Relaxed structures from a DFT study of the Σ59 (553)[1-10] symmetric tilt grain boundary in fcc Ir

They can include metastable forms and reference structures, such as a clean host or a free molecule. Learned potentials proposed many of the starting structures, and made any amorphous part.

One form of the boundary (Ir48), relaxed in r2SCAN:
{"group": "Cmc2_1", "cell": {"a": 2.719, "b": 20.884, "c": 24.62}, "sites": [["Ir", "4a", 0, 0.0048, 0.467], ["Ir", "4a", 0, 0.0465, 0.0682], ["Ir", "4a", 0, 0.0524, 0.3582], ["Ir", "4a", 0, 0.0718, 0.734], ["Ir", "4a", 0, 0.0956, 0.1715], ["Ir", "4a", 0, 0.1227, 0.6307], ["Ir", "4a", 0, 0.1474, 0.2679], ["Ir", "4a", 0, 0.1678, 0.9027], ["Ir", "4a", 0, 0.1726, 0.53], ["Ir", "4a", 0, 0.2141, 0.0097], ["Ir", "4a", 0, 0.2258, 0.4311], ["Ir", "4a", 0, 0.239, 0.7916], ["Ir", "4a", 0, 0.2665, 0.1092], ["Ir", "4a", 0, 0.2917, 0.6898], ["Ir", "4a", 0, 0.3182, 0.211], ["Ir", "4a", 0, 0.3354, 0.8556], ["Ir", "4a", 0, 0.345, 0.5908], ["Ir", "4a", 0, 0.3662, 0.3116], ["Ir", "4a", 0, 0.3869, 0.9494], ["Ir", "4a", 0, 0.394, 0.4868], ["Ir", "4a", 0, 0.4375, 0.0508], ["Ir", "4a", 0, 0.4477, 0.387], ["Ir", "4a", 0, 0.4647, 0.7582], ["Ir", "4a", 0, 0.4877, 0.1528]]}

One form of the boundary (Ir48), relaxed in r2SCAN:
{"group": "Cmc2_1", "cell": {"a": 2.719, "b": 20.884, "c": 24.706}, "sites": [["Ir", "4a", 0, 0.004, 0.2916], ["Ir", "4a", 0, 0.0165, 0.9318], ["Ir", "4a", 0, 0.0465, 0.6908], ["Ir", "4a", 0, 0.0697, 0.0312], ["Ir", "4a", 0, 0.1006, 0.5942], ["Ir", "4a", 0, 0.1224, 0.1304], ["Ir", "4a", 0, 0.1265, 0.7702], ["Ir", "4a", 0, 0.1509, 0.4907], ["Ir", "4a", 0, 0.1697, 0.2319], ["Ir", "4a", 0, 0.1895, 0.8699], ["Ir", "4a", 0, 0.1977, 0.3792], ["Ir", "4a", 0, 0.2411, 0.9689], ["Ir", "4a", 0, 0.2683, 0.6531], ["Ir", "4a", 0, 0.2688, 0.2854], ["Ir", "4a", 0, 0.2913, 0.072], ["Ir", "4a", 0, 0.3182, 0.5504], ["Ir", "4a", 0, 0.339, 0.1785], ["Ir", "4a", 0, 0.3703, 0.4509], ["Ir", "4a", 0, 0.3878, 0.8123], ["Ir", "4a", 0, 0.4078, 0.9132], ["Ir", "4a", 0, 0.4239, 0.3534], ["Ir", "4a", 0, 0.438, 0.7116], ["Ir", "4a", 0, 0.4586, 0.013], ["Ir", "4a", 0, 0.4888, 0.6118]]}

One form of the boundary (Ir48), relaxed in r2SCAN:
{"group": "Cmc2_1", "cell": {"a": 2.719, "b": 20.884, "c": 24.672}, "sites": [["Ir", "4a", 0, 0.0227, 0.7702], ["Ir", "4a", 0, 0.0463, 0.5284], ["Ir", "4a", 0, 0.0733, 0.8706], ["Ir", "4a", 0, 0.0781, 0.1431], ["Ir", "4a", 0, 0.0976, 0.4291], ["Ir", "4a", 0, 0.124, 0.9718], ["Ir", "4a", 0, 0.1265, 0.6962], ["Ir", "4a", 0, 0.1463, 0.3262], ["Ir", "4a", 0, 0.1765, 0.0744], ["Ir", "4a", 0, 0.2143, 0.5957], ["Ir", "4a", 0, 0.2439, 0.8095], ["Ir", "4a", 0, 0.266, 0.4922], ["Ir", "4a", 0, 0.2679, 0.2187], ["Ir", "4a", 0, 0.2931, 0.9085], ["Ir", "4a", 0, 0.3164, 0.3919], ["Ir", "4a", 0, 0.3175, 0.6695], ["Ir", "4a", 0, 0.3431, 0.0107], ["Ir", "4a", 0, 0.3669, 0.2911], ["Ir", "4a", 0, 0.3948, 0.1066], ["Ir", "4a", 0, 0.4111, 0.7443], ["Ir", "4a", 0, 0.4384, 0.5514], ["Ir", "4a", 0, 0.4625, 0.848], ["Ir", "4a", 0, 0.4816, 0.1782], ["Ir", "4a", 0, 0.4857, 0.4499]]}

The cleaved cell (Ir48), relaxed in r2SCAN:
48
Lattice="2.7188 0 0 1.3594 10.4418 0 0 0 37.6197" pbc="T T F"
Ir 2.039 8.587 7.026
Ir 3.398 6.375 7.472
Ir 2.039 4.118 7.952
Ir 0.68 1.83 8.445
Ir 3.398 9.991 8.812
Ir 2.039 7.64 9.429
Ir 3.398 5.325 9.925
Ir 2.039 3.032 10.409
Ir 0.68 0.728 10.89
Ir 3.398 8.864 11.401
Ir 2.039 6.562 11.891
Ir 0.68 4.274 12.388
Ir 2.039 1.996 12.924
Ir 2.039 10.129 13.366
Ir 3.398 7.814 13.891
Ir 2.039 5.502 14.442
Ir 0.68 3.243 14.907
Ir 2.039 0.885 15.361
Ir 2.039 9.038 15.884
Ir 3.398 6.743 16.421
Ir 2.039 4.51 17.035
Ir 0.68 2.166 17.291
Ir 3.398 10.219 17.867
Ir 2.039 8.021 18.359
Ir 2.039 1.775 19.442
Ir 0.68 4.117 19.467
Ir 2.039 6.288 20.2
Ir 3.398 8.719 20.594
Ir 0.68 0.5 21.302
Ir 2.039 2.847 21.752
Ir 0.68 5.109 22.182
Ir 2.039 7.426 22.668
Ir 3.398 9.685 23.223
Ir 0.68 1.597 23.738
Ir 2.039 3.902 24.245
Ir 3.398 6.186 24.674
Ir 2.039 8.457 25.212
Ir 2.039 0.333 25.722
Ir 0.68 2.64 26.221
Ir 2.039 4.929 26.734
Ir 3.398 7.226 27.195
Ir 2.039 9.52 27.674
Ir 2.039 1.399 28.181
Ir 0.68 3.75 28.815
Ir 2.039 6.036 29.17
Ir 3.398 8.317 29.653
Ir 0.68 0.133 30.134
Ir 2.039 2.342 30.594
